Crystal record: BePr3PSe4 (P-43m)

BePr3PSe4 was derived from BeLa3PSe4 (P-43m; itself a randomly generated crystal) by replacing La by Pr.

We optimised the atoms and lattice with plane-wave PBEsol in VASP, keeping the symmetry. For comparison we relaxed it with the machine-learned potential SevenNet-l3i5.

Computing times, on virtual CPUs of a shared server
Method | k-points | One run
PBEsol (VASP) | 5×5×5 | 13 min on 2 CPUs
SevenNet-l3i5 | n/a | under 1 s on 1 CPU
One run is the wall time to compute the 9-atom cell from scratch, at fixed geometry with those k-points, plus any analysis of its bands, orbitals and charges, which differs between methods.

The density of states is a broadened average over interpolated bands, and can be 20% or more from the value at the Fermi level itself. The formation energy's elemental references include orthorhombic P. PBEsol: Without U the 4f levels lie too near the Fermi level. The spins were started parallel, and another order may lie lower.

The crystal is cubic (P-43m). Its primitive cell in POSCAR format:
BePr3PSe4
1.0
6.1961 0 0
0 6.1961 0
0 0 6.1961
Be P Se Pr
1 1 4 3
Direct
0.5 0.5 0.5
0 0 0
0.2979 0.2979 0.2979
0.7021 0.7021 0.2979
0.7021 0.2979 0.7021
0.2979 0.7021 0.7021
0 0.5 0
0.5 0 0
0 0 0.5

Formation energy (eV/atom): PBEsol gives −1.283, SevenNet-l3i5 gives −1.371
Spin moment per atom (μB): PBEsol gives 0.67
Volume per atom (Å³): PBEsol gives 26.43, SevenNet-l3i5 gives 27.80
Bulk modulus (GPa): SevenNet-l3i5 gives 60
Density of states at E_F (states/eV per atom): PBEsol gives 3.03

It has no band gap in PBEsol, and the states at the Fermi level are mainly Pr f.

At 0 K, SevenNet-l3i5 finds no imaginary vibration in a supercell of 72 atoms.